Relaxed structures from a DFT study of these cases:
- C on O's site with added F near the interface of amorphous Al2O3 on amorphous InGaZnO4
- C on O's site near the interface of amorphous Al2O3 on amorphous InGaZnO4

They can include metastable forms and reference structures, such as a clean host or a free molecule. Learned potentials proposed many of the starting structures, and made any amorphous part.

A periodic cell (Al52CFGa20In20O157Zn20, charge +1), relaxed in HSE06:
271
Lattice="11 0 0 0 11 0 0 0 25.6374" pbc="T T T"
O 7.575 9.491 0.233
Ga 8.306 3.765 0.322
O 0.263 9.927 0.255
In 2.586 3.957 0.519
Zn 6.926 0.264 0.659
Zn 3.562 0.55 0.678
O 5.704 7.22 0.662
In 3.576 7.522 1.049
Ga 5.691 5.326 1.065
O 9 5.32 1.119
O 1.393 7.718 1.133
In 9.401 9.079 1.056
O 5.855 3.237 1.199
In 10.966 6.144 1.176
O 3.842 5.404 1.31
O 9.088 2.659 1.606
Zn 10.99 2.898 1.632
O 3.338 9.822 1.591
O 3.116 2.215 1.665
O 0.423 0.971 1.754
Zn 1.463 9.636 1.837
O 0.942 4.466 2.196
O 5.82 0.31 2.33
O 9.671 7.551 2.532
O 8.81 10.581 2.479
Ga 5.777 2.125 2.597
O 6.373 5.554 2.849
Zn 8.474 5.797 2.967
Ga 10.384 0.278 3.077
O 4.271 7.692 3.052
Ga 2.845 1.989 3.447
Zn 8.838 2.822 3.495
O 0.406 9.706 3.514
In 4.277 9.853 3.461
O 1.017 6.665 3.759
O 7.141 2.066 3.859
Zn 4.938 4.689 3.949
O 4.584 2.646 3.959
Ga 1.318 4.814 4.003
Ga 10.734 7.963 3.994
In 7.371 10.917 4.105
O 2.945 0.325 4.159
Zn 2.861 7.072 4.211
In 6.079 7.33 4.159
O 9.355 4.48 4.251
O 6.054 9.373 4.347
O 1.611 2.939 4.357
O 10.089 1.397 4.508
O 3.168 5.14 4.607
O 7.964 6.836 4.904
Zn 1.649 10.156 5.01
O 2.948 8.761 5.133
Ga 5.73 2.419 5.537
O 6.172 4.231 5.46
O 8.677 9.986 5.487
Zn 0.148 2.84 5.672
O 10.618 8.075 5.81
O 0.793 4.786 5.914
In 8.274 4.94 5.914
O 6.526 0.846 5.965
O 5.2 6.89 5.991
In 9.773 0.41 6.442
In 2.75 4.044 6.478
In 8.607 8.129 6.546
Zn 0.219 6.415 6.739
O 0.823 10.65 6.711
O 4.271 2.521 6.83
In 3.804 8.077 6.901
O 9.803 2.459 7.096
Zn 5.679 5.356 7.127
O 1.579 2.429 7.233
Zn 2.599 0.737 7.275
O 4.154 10.269 7.313
O 9.305 6.199 7.363
O 1.695 7.494 7.587
In 6.377 10.601 7.589
O 7.394 4.226 7.688
O 3.782 5.27 7.765
O 7.057 8.648 7.827
Ga 0.79 9.103 7.777
O 8.461 0.303 8.1
In 8.05 2.409 8.492
O 10.13 8.99 8.609
Ga 4.502 2.216 8.655
O 6.159 1.527 8.775
In 0.156 2.871 8.775
Zn 8.346 5.418 9.002
O 4.179 8.098 8.964
O 3.339 0.872 9.237
O 1.957 9.57 9.189
Ga 3.895 9.978 9.199
O 6.048 5.906 9.266
Ga 4.322 5.313 9.521
O 0.115 0.996 9.665
O 9.319 3.695 9.656
Zn 2.292 7.553 9.668
In 6.248 7.935 9.705
O 5.725 10.037 9.824
O 1.392 4.066 9.882
In 9.473 10.837 9.872
O 4.203 3.478 9.957
Ga 10.009 7.911 10.139
O 8.4 7.015 10.209
Zn 1.672 0.107 10.375
O 0.531 6.981 10.447
Zn 6.409 0.67 10.633
O 8.204 1.351 10.598
O 3.418 6.292 10.77
Ga 2.637 3.2 10.928
O 9.838 9.393 11.3
In 0.888 5.346 11.619
O 2.867 9.892 11.646
O 2.074 1.601 11.673
In 9.071 2.891 11.7
O 5.969 7.57 12.04
O 5.406 1.29 12.06
Zn 7.802 6.516 12.056
Zn 3.759 0.418 12.245
O 2.62 4.361 12.341
O 10.798 3.728 12.372
O 8.042 4.662 12.407
Ga 4.353 6.439 12.414
O 9.987 1.242 12.899
Ga 0.807 1.354 13.046
Ga 9.813 9.104 13.144
O 8.315 7.994 13.24
Ga 2.272 9.144 13.248
O 5.059 3.761 13.293
O 3.32 7.542 13.434
O 0.525 8.356 13.448
C 5.3 4.981 13.555
Ga 5.832 1.954 13.677
O 0.462 5.719 13.68
Ga 6.566 8.539 13.662
F 3.674 1.547 13.859
O 7.593 2.482 13.863
Zn 2.98 3.382 13.89
O 1.429 10.85 13.872
Al 7.994 4.231 14.096
O 6.356 10.29 14.079
Al 0.067 4.094 14.166
O 1.123 2.647 14.324
O 9.533 10.087 14.646
Al 0.565 7.095 14.702
In 9.204 1.181 14.857
O 9.496 3.792 14.918
O 7.618 5.676 15.038
O 3.04 9.332 15.058
O 5.744 7.654 15.18
Al 3.587 7.614 15.321
O 5.509 1.567 15.489
Al 5.809 5.744 15.454
O 4.034 5.843 15.466
Al 1.887 10.546 15.595
O 10.159 7.364 15.697
Al 6.259 10.958 15.689
O 3.131 3.492 15.836
O 1.915 6.897 15.751
O 0.737 4.35 16.052
Al 2.464 5.202 16.148
Al 9.802 9.11 16.116
Al 1.339 2.582 16.184
Al 8.593 6.644 16.21
O 7.874 0.398 16.298
O 2.223 1.081 16.334
O 8.156 8.408 16.425
O 0.465 9.777 16.404
O 10.543 1.973 16.461
Al 4.677 2.824 16.469
O 5.824 4.185 16.523
Al 9.768 3.615 16.765
O 5.524 9.814 16.787
Al 6.459 8.251 16.914
O 8.983 5.214 17.227
O 8.058 2.92 17.291
O 6.775 6.437 17.316
O 3.944 7.778 17.309
Al 7.255 4.504 17.546
Al 7.884 1.262 17.841
O 2.748 10.269 17.75
O 2.504 5.304 17.905
Al 4.204 9.407 17.876
O 4.297 2.073 17.982
O 1.542 2.668 18.091
Al 1.006 9.673 18.1
Al 2.64 1.122 18.178
Al 2.745 6.977 18.367
O 10.337 3.581 18.539
O 1.375 8.034 18.592
O 10.195 9.184 18.574
O 6.465 0.607 18.665
Al 10.899 1.869 18.743
Al 1.155 4.396 18.706
O 6.653 8.53 18.717
O 9.325 0.918 18.801
O 0.87 0.29 18.873
O 0.112 5.824 18.936
Al 9.438 5.132 19.224
Al 7.193 6.85 19.153
O 7.431 4.829 19.299
O 8.934 6.92 19.325
Al 10.694 7.524 19.294
Al 5.121 1.588 19.515
O 4.538 9.43 19.666
Al 9.487 10.382 19.67
Al 6.367 10.021 19.809
O 3.352 0.971 19.91
O 3.473 6.803 19.966
O 1.889 4.307 20.383
O 5.954 6.453 20.377
O 0.465 1.986 20.499
O 6.002 2.872 20.481
O 7.991 10.207 20.494
Al 0.97 0.259 20.764
Al 6.163 4.69 20.803
Al 4.85 7.833 20.753
O 5.579 0.424 20.905
O 9.752 4.774 20.947
O 2.066 9.829 20.881
O 0.097 7.552 21.023
Al 3.754 10.546 20.964
Al 2.961 5.547 21.089
O 10.429 10.451 21.113
Al 1.317 3.07 21.522
O 6.196 8.852 21.469
O 4.378 4.63 21.666
Al 6.609 1.726 21.841
Al 0.045 5.849 21.812
Al 1.659 8.233 21.792
O 3.611 8.286 22.022
Al 7.6 9.672 22.134
O 1.812 6.343 22.163
O 8.275 2.396 22.267
O 7.193 4.902 22.32
Al 8.885 4.255 22.412
O 2.693 2.512 22.543
O 0.997 0.523 22.569
O 0.417 4.034 22.653
O 3.868 10.989 22.769
Al 4.154 3.42 22.943
Al 10.602 10.287 22.898
O 7.004 0.154 23.014
O 9.055 9.119 22.997
O 5.615 2.446 23.148
O 9.776 5.986 23.09
Al 2.471 0.899 23.334
O 0.76 8.906 23.293
O 5.037 6.492 23.638
Al 4.147 7.955 23.643
Al 6.583 5.794 23.73
Al 5.36 10.874 23.729
Al 9.276 7.505 23.768
Al 8.707 1.763 23.88
O 9.992 0.563 24.204
O 9.32 3.58 24.227
O 7.585 7.198 24.206
Al 0.107 3.952 24.35
O 5.361 9.171 24.253
O 4.07 3.509 24.71
O 2.823 8.077 24.769
O 2.147 0.551 24.986
Al 5.718 2.671 25.04
Al 1.035 8.418 25.02
O 6.698 4.642 25.122
O 5.202 0.84 25.224
O 7.505 1.991 25.185
O 1.01 5.146 25.244
O 10.269 7.681 25.233
Al 6.55 8.25 25.197
O 0.586 2.585 25.35
Al 0.441 0.756 25.513

A periodic cell (Al52CFGa20In20O157Zn20, charge +4, net moment 1 μB), relaxed in HSE06:
271
Lattice="11 0 0 0 11 0 0 0 25.6374" pbc="T T T"
Ga 8.247 3.716 0.082
O 7.55 9.434 0.22
O 0.239 9.889 0.216
In 2.607 3.961 0.498
Zn 6.778 0.099 0.728
Zn 3.487 0.568 0.685
O 5.693 7.201 0.65
In 9.387 9.065 1.015
Ga 5.685 5.318 1.06
In 3.593 7.524 1.066
O 1.416 7.713 1.119
O 5.8 3.218 1.16
O 9.005 5.172 1.156
In 0.011 6.131 1.178
O 3.839 5.399 1.319
Zn 0.072 2.885 1.581
O 9.105 3.015 1.622
O 0.244 0.962 1.678
O 2.992 2.2 1.702
O 3.291 9.913 1.717
Zn 1.429 9.635 1.785
O 0.922 4.473 2.222
O 5.781 0.297 2.418
O 9.643 7.486 2.482
O 8.742 10.564 2.458
Ga 5.817 2.134 2.568
O 6.386 5.58 2.852
Zn 8.416 5.822 3.001
Ga 10.312 0.268 3.073
O 4.291 7.736 3.078
Ga 2.867 2.032 3.503
O 0.365 9.712 3.451
Zn 8.888 2.885 3.579
In 4.222 9.907 3.568
O 1.062 6.716 3.711
O 7.189 2.098 3.801
O 4.625 2.692 3.905
Ga 10.715 7.948 3.918
Zn 4.997 4.707 3.956
Ga 1.346 4.881 3.994
In 7.343 10.902 4.113
Zn 2.883 7.124 4.246
O 9.365 4.576 4.283
In 6.008 7.357 4.283
O 1.668 3.029 4.422
O 2.916 0.45 4.468
O 10.115 1.465 4.456
O 5.977 9.407 4.512
O 3.224 5.2 4.586
O 7.907 6.915 4.959
Zn 1.489 10.068 5.015
O 2.951 8.839 5.139
Ga 5.803 2.454 5.468
O 6.209 4.266 5.532
O 8.742 10.072 5.454
Zn 0.174 2.955 5.703
O 10.648 8.146 5.712
O 6.584 0.887 5.911
O 0.877 4.921 5.934
In 8.3 5.044 5.956
O 5.066 6.868 6.136
In 9.781 0.524 6.44
In 2.81 4.073 6.371
In 8.659 8.246 6.523
Zn 2.874 0.902 6.605
O 4.233 2.402 6.614
Zn 0.309 6.583 6.703
O 0.805 10.743 6.701
In 3.867 8.323 6.936
O 9.822 2.568 7.061
O 1.634 2.499 7.204
Zn 5.726 5.415 7.306
O 9.414 6.347 7.331
O 4.133 10.461 7.354
O 1.75 7.715 7.615
In 6.416 10.782 7.617
O 7.489 4.439 7.795
O 7.045 8.777 7.754
Ga 0.853 9.335 7.896
O 4.008 4.578 8.024
O 8.47 0.403 8.107
Ga 4.498 2.601 8.507
In 8.149 2.557 8.482
O 6.156 1.795 8.61
O 10.177 9.102 8.643
In 0.358 2.978 8.79
Zn 8.656 5.53 8.979
O 4.159 8.303 9.037
Ga 3.916 10.244 9.237
O 5.892 6.081 9.333
O 2.005 9.757 9.361
O 3.441 1.221 9.457
O 10.974 1.14 9.645
O 9.576 3.84 9.593
Zn 2.274 7.651 9.617
In 6.276 8.095 9.593
Ga 4.365 5.219 9.804
O 5.765 10.267 9.779
In 9.378 10.919 9.93
O 1.805 3.824 10.118
O 8.397 7.106 10.142
Ga 10.051 7.956 10.124
Zn 1.609 0.399 10.195
O 4.592 3.441 10.245
O 0.531 6.919 10.357
Zn 6.256 1.106 10.504
O 8.163 1.57 10.515
O 3.222 6.289 10.829
Ga 3.049 2.65 10.951
O 9.822 9.418 11.299
In 1.163 5.294 11.529
In 9.235 2.969 11.61
O 2.044 1.343 11.787
Zn 7.727 6.467 11.91
O 3.46 9.268 11.909
O 5.956 7.729 11.998
O 5.397 1.247 12.148
Ga 4.136 7.396 12.08
O 10.961 3.755 12.307
O 8.156 4.67 12.322
O 3.494 3.606 12.691
O 5.174 5.069 12.708
Zn 4.713 10.542 12.671
O 9.916 1.234 12.834
Ga 0.722 1.129 13.043
C 4.762 3.96 12.971
Ga 9.823 8.968 13.105
O 8.315 7.844 13.211
O 0.503 8.149 13.348
Ga 2.227 9.05 13.357
Ga 5.856 2.309 13.565
O 0.994 5.514 13.632
O 3.176 7.317 13.576
Ga 6.639 8.38 13.759
O 7.637 2.545 13.888
O 1.221 10.598 13.904
F 3.592 0.531 13.961
Al 8.077 4.266 14.014
O 6.175 10.139 14.005
Al 0.215 4.009 14.105
Zn 3.06 2.32 14.154
O 1.119 2.458 14.282
Al 0.668 6.906 14.627
O 9.471 9.976 14.575
In 9.115 1.082 14.788
O 9.59 3.987 14.827
O 7.389 5.569 14.982
O 2.987 9.197 15.123
O 5.398 1.638 15.323
O 5.747 7.631 15.251
Al 3.551 7.484 15.401
O 4.083 5.74 15.521
O 10.143 7.182 15.483
Al 1.834 10.408 15.644
Al 6.078 10.981 15.583
O 3.138 3.345 15.816
O 1.896 6.775 15.838
Al 5.773 5.794 15.857
O 0.758 4.229 16.017
Al 9.826 8.941 15.98
Al 2.492 5.055 16.103
Al 8.574 6.507 16.071
O 7.715 0.346 16.18
Al 1.236 2.465 16.188
O 2.145 0.984 16.294
O 10.44 1.921 16.293
O 8.199 8.276 16.36
O 0.403 9.637 16.422
Al 4.664 2.786 16.518
Al 9.752 3.57 16.683
O 5.783 4.136 16.709
O 5.48 9.813 16.761
Al 6.512 8.299 16.923
O 8.056 2.801 17.22
O 8.907 5.136 17.157
O 6.709 6.43 17.334
O 3.939 7.704 17.321
Al 7.286 4.334 17.613
O 2.685 10.179 17.718
Al 7.854 1.144 17.773
O 2.519 5.177 17.88
Al 4.165 9.347 17.858
O 4.253 1.916 17.951
O 1.473 2.559 18.074
Al 0.946 9.568 18.137
Al 2.583 1.016 18.18
Al 2.723 6.867 18.34
O 10.283 3.494 18.486
O 1.361 7.927 18.585
O 10.194 9.084 18.648
O 6.453 0.548 18.67
O 9.303 0.81 18.733
Al 1.155 4.312 18.682
O 6.725 8.535 18.699
Al 10.847 1.803 18.806
O 0.84 0.222 18.875
O 0.094 5.719 18.912
Al 7.204 6.822 19.133
O 7.453 4.734 19.319
Al 9.433 5.038 19.26
O 8.933 6.818 19.328
Al 10.688 7.424 19.299
Al 5.072 1.492 19.505
O 4.545 9.37 19.642
Al 9.462 10.303 19.675
Al 6.364 9.985 19.817
O 3.332 0.854 19.913
O 3.468 6.734 19.951
O 5.956 6.409 20.333
O 5.928 2.837 20.43
O 1.896 4.232 20.358
O 0.433 1.925 20.524
O 7.976 10.187 20.521
Al 4.84 7.773 20.731
Al 0.945 0.191 20.772
Al 6.138 4.651 20.775
O 5.593 0.378 20.937
O 2.011 9.742 20.852
O 9.761 4.658 20.968
O 0.092 7.451 21.017
Al 3.704 10.411 20.982
Al 2.957 5.48 21.073
O 10.399 10.405 21.117
Al 1.314 3.019 21.514
O 6.192 8.798 21.461
O 4.379 4.582 21.674
Al 6.558 1.737 21.752
Al 0.061 5.768 21.828
Al 1.635 8.151 21.766
O 3.613 8.306 21.983
Al 7.602 9.591 22.134
O 1.843 6.3 22.158
O 8.21 2.315 22.252
O 7.162 4.837 22.294
Al 8.844 4.157 22.409
O 2.686 2.431 22.516
O 0.983 0.431 22.58
O 0.492 4.026 22.654
O 3.849 10.927 22.775
Al 4.131 3.346 22.917
Al 10.59 10.198 22.882
O 9.051 9.045 22.992
O 7.095 0.107 23.101
O 5.572 2.317 23.139
O 9.802 5.958 23.076
Al 2.451 0.839 23.331
O 0.742 8.816 23.28
O 5.044 6.522 23.605
Al 4.144 7.979 23.614
Al 6.564 5.774 23.677
Al 5.356 10.88 23.713
Al 8.438 1.364 23.759
Al 9.294 7.445 23.761
O 9.914 0.449 24.166
O 9.297 3.66 24.164
O 7.597 7.136 24.203
O 5.383 9.171 24.221
Al 0.072 3.941 24.321
O 4.052 3.452 24.688
O 2.852 8.11 24.783
O 2.102 0.533 24.989
Al 5.675 2.609 25.038
Al 1.046 8.381 25.002
O 6.659 4.636 25.09
Al 6.537 8.195 25.149
O 7.491 1.959 25.176
O 5.18 0.788 25.259
O 0.503 2.545 25.298
O 1.006 5.098 25.261
O 10.261 7.613 25.259
Al 0.36 0.728 25.442

A periodic cell (Al52Ga20In20O158Zn20), relaxed in r2SCAN:
270
Lattice="11 0 0 0 11 0 0 0 25.6374" pbc="T T T"
O 7.573 9.522 0.203
O 0.279 9.945 0.239
Ga 8.281 3.783 0.323
In 2.565 3.966 0.522
O 5.691 7.215 0.618
Zn 6.982 0.304 0.709
Zn 3.569 0.556 0.702
In 9.406 9.108 1.046
Ga 5.688 5.327 1.055
O 8.979 5.347 1.092
In 3.571 7.541 1.061
O 1.39 7.743 1.131
O 5.858 3.261 1.173
In 10.961 6.168 1.21
O 3.837 5.413 1.308
O 9.078 2.663 1.581
O 3.331 9.83 1.589
O 3.145 2.227 1.669
Zn 10.973 2.916 1.657
O 0.43 0.996 1.751
Zn 1.456 9.649 1.856
O 0.957 4.469 2.18
O 5.803 0.337 2.328
O 8.779 10.655 2.409
O 9.653 7.58 2.522
Ga 5.732 2.162 2.583
O 6.394 5.571 2.818
Zn 8.473 5.824 2.957
Ga 10.363 0.31 3.066
O 4.291 7.711 3.055
Ga 2.837 2.024 3.457
Zn 8.841 2.872 3.484
O 0.375 9.733 3.506
In 4.267 9.879 3.485
O 0.989 6.695 3.711
O 7.126 2.138 3.815
Zn 4.939 4.758 3.936
O 4.57 2.705 3.963
Ga 1.281 4.847 4.004
Ga 10.697 7.987 4.013
In 6.127 7.371 4.15
In 7.374 10.971 4.09
O 2.931 0.363 4.18
O 9.439 4.523 4.205
Zn 2.84 7.108 4.188
O 1.596 2.973 4.359
O 6.05 9.424 4.398
O 10.059 1.451 4.472
O 3.159 5.19 4.574
O 8.03 6.865 4.875
Zn 1.617 10.19 5.011
O 2.931 8.796 5.112
O 6.212 4.305 5.422
O 8.702 9.997 5.434
Ga 5.784 2.494 5.506
Zn 0.143 2.879 5.672
O 10.665 8.117 5.836
O 0.799 4.83 5.922
In 8.343 4.955 5.905
O 6.616 0.94 5.956
O 5.252 6.93 5.984
In 9.775 0.449 6.414
In 2.777 4.081 6.446
In 8.624 8.167 6.559
O 0.838 10.711 6.72
O 4.321 2.567 6.813
Zn 0.242 6.446 6.779
In 3.808 8.081 6.877
O 9.828 2.515 7.089
Zn 5.732 5.401 7.108
Zn 2.66 0.777 7.196
O 1.622 2.451 7.227
O 4.171 10.343 7.299
O 9.332 6.238 7.386
In 6.396 10.662 7.544
O 1.711 7.534 7.611
O 7.393 4.264 7.692
O 3.802 5.346 7.721
O 7.055 8.717 7.839
Ga 0.792 9.151 7.762
O 8.491 0.343 8.106
In 8.067 2.444 8.481
Ga 4.528 2.256 8.638
O 10.136 9.027 8.62
O 6.165 1.509 8.799
In 0.233 2.909 8.776
O 4.181 8.15 8.943
Zn 8.361 5.45 8.996
O 1.953 9.654 9.2
Ga 3.899 10.035 9.175
O 3.338 0.947 9.276
O 6.069 5.95 9.271
Ga 4.337 5.364 9.47
O 9.394 3.746 9.627
Zn 2.294 7.641 9.65
In 6.255 7.989 9.688
O 0.1 1.15 9.949
O 1.543 4.033 9.948
In 9.487 10.864 9.893
O 4.34 3.532 9.968
O 5.633 10.056 10.019
Ga 10.012 7.919 10.134
O 8.389 7.039 10.212
Zn 1.702 0.191 10.396
O 0.564 7.025 10.457
Zn 6.391 0.718 10.669
O 8.183 1.379 10.656
O 3.39 6.331 10.718
Ga 2.819 3.196 10.984
O 9.85 9.387 11.326
In 9.265 2.887 11.608
In 1.027 5.382 11.581
O 2.827 9.824 11.684
O 2.327 1.629 11.85
Zn 7.761 6.434 11.996
O 5.291 1.391 12.12
Zn 3.885 0.227 12.202
O 5.873 7.324 12.162
O 10.997 3.708 12.346
O 2.919 4.515 12.347
O 8.229 4.627 12.362
Ga 4.215 6.305 12.404
O 10.077 1.271 12.936
Ga 0.901 1.36 13.059
Ga 9.757 9.038 13.132
O 8.261 7.915 13.232
Ga 2.244 9.091 13.28
O 5.478 5.046 13.486
O 3.253 7.419 13.479
O 0.498 8.341 13.503
Ga 5.93 2.064 13.648
O 0.663 5.677 13.706
Ga 6.491 8.403 13.652
O 7.655 2.477 13.914
O 5.002 3.706 13.887
O 1.528 10.867 13.915
Zn 3.029 3.628 13.984
Al 8.067 4.225 14.035
O 6.224 10.167 13.992
Al 0.134 4.078 14.133
O 1.265 2.679 14.323
O 9.492 10.04 14.635
Al 0.571 7.06 14.732
In 9.217 1.132 14.848
O 9.559 3.847 14.877
O 7.513 5.588 15.009
O 3.043 9.266 15.073
O 5.67 7.561 15.208
O 5.244 1.464 15.296
Al 5.7 5.649 15.398
Al 3.562 7.549 15.366
O 3.946 5.77 15.5
Al 1.902 10.487 15.645
Al 6.134 10.898 15.576
O 10.104 7.287 15.654
O 3.062 3.46 15.931
O 1.868 6.902 15.862
O 0.701 4.324 16.118
Al 9.773 9.04 16.084
O 7.728 0.418 16.196
Al 1.355 2.557 16.196
Al 2.398 5.187 16.228
Al 8.518 6.588 16.174
O 2.232 1.049 16.33
O 10.548 1.952 16.409
Al 4.637 2.778 16.424
O 8.11 8.368 16.379
O 0.435 9.721 16.397
O 5.788 4.134 16.527
Al 9.796 3.619 16.729
O 5.478 9.777 16.753
Al 6.418 8.206 16.905
O 8.055 2.882 17.237
O 8.96 5.184 17.199
O 6.779 6.401 17.326
O 3.945 7.73 17.344
Al 7.24 4.46 17.527
O 2.711 10.214 17.716
Al 7.842 1.22 17.779
O 4.306 1.998 17.942
Al 4.183 9.375 17.879
O 2.493 5.27 17.973
O 1.522 2.626 18.107
Al 0.963 9.628 18.106
Al 2.627 1.084 18.178
Al 2.728 6.953 18.403
O 10.305 3.538 18.53
O 6.455 0.56 18.649
O 1.352 8.002 18.616
O 10.164 9.14 18.578
O 9.299 0.862 18.732
Al 10.869 1.834 18.743
Al 1.123 4.358 18.729
O 6.654 8.518 18.696
O 0.848 0.257 18.862
O 0.075 5.788 18.915
Al 7.178 6.83 19.14
Al 9.406 5.088 19.23
O 7.432 4.77 19.288
O 8.911 6.884 19.35
Al 10.667 7.482 19.305
Al 5.113 1.545 19.5
O 4.524 9.395 19.659
Al 9.458 10.354 19.664
Al 6.355 9.99 19.802
O 3.336 0.929 19.898
O 3.446 6.789 20.003
O 5.929 6.414 20.339
O 1.848 4.287 20.405
O 0.429 1.963 20.497
O 5.993 2.83 20.461
O 7.971 10.199 20.501
Al 0.955 0.238 20.759
Al 6.149 4.652 20.78
Al 4.839 7.796 20.77
O 5.56 0.383 20.892
O 2.04 9.805 20.861
O 9.752 4.737 20.951
O 0.087 7.515 21.029
Al 3.74 10.5 20.978
Al 2.942 5.514 21.106
O 10.411 10.439 21.105
Al 1.284 3.037 21.539
O 6.202 8.802 21.455
O 4.368 4.589 21.633
Al 6.598 1.688 21.837
Al 0.042 5.819 21.837
Al 1.649 8.219 21.796
O 3.605 8.326 22.017
Al 7.583 9.648 22.142
O 1.815 6.332 22.188
O 8.264 2.372 22.259
O 7.178 4.89 22.291
Al 8.861 4.234 22.41
O 2.685 2.494 22.526
O 0.996 0.515 22.56
O 0.419 4.03 22.67
O 3.861 10.98 22.774
Al 4.142 3.404 22.934
Al 10.589 10.284 22.9
O 6.978 0.131 23.005
O 9.052 9.113 22.994
O 5.605 2.431 23.132
O 9.757 5.973 23.093
Al 2.468 0.894 23.34
O 0.756 8.907 23.283
O 5.011 6.477 23.54
Al 4.138 7.95 23.637
Al 6.564 5.798 23.698
Al 9.266 7.497 23.773
Al 5.346 10.869 23.758
Al 8.71 1.768 23.886
O 9.993 0.567 24.2
O 9.306 3.578 24.212
O 7.562 7.206 24.18
O 5.353 9.159 24.244
Al 0.087 3.98 24.368
O 4.055 3.512 24.697
O 2.815 8.075 24.755
O 2.155 0.574 24.995
Al 5.707 2.671 25.031
Al 1.033 8.422 25.02
O 6.685 4.643 25.079
O 5.193 0.848 25.233
O 7.494 1.986 25.175
O 0.991 5.192 25.234
O 10.265 7.692 25.225
Al 6.556 8.268 25.198
O 0.585 2.609 25.354
Al 0.449 0.775 25.526
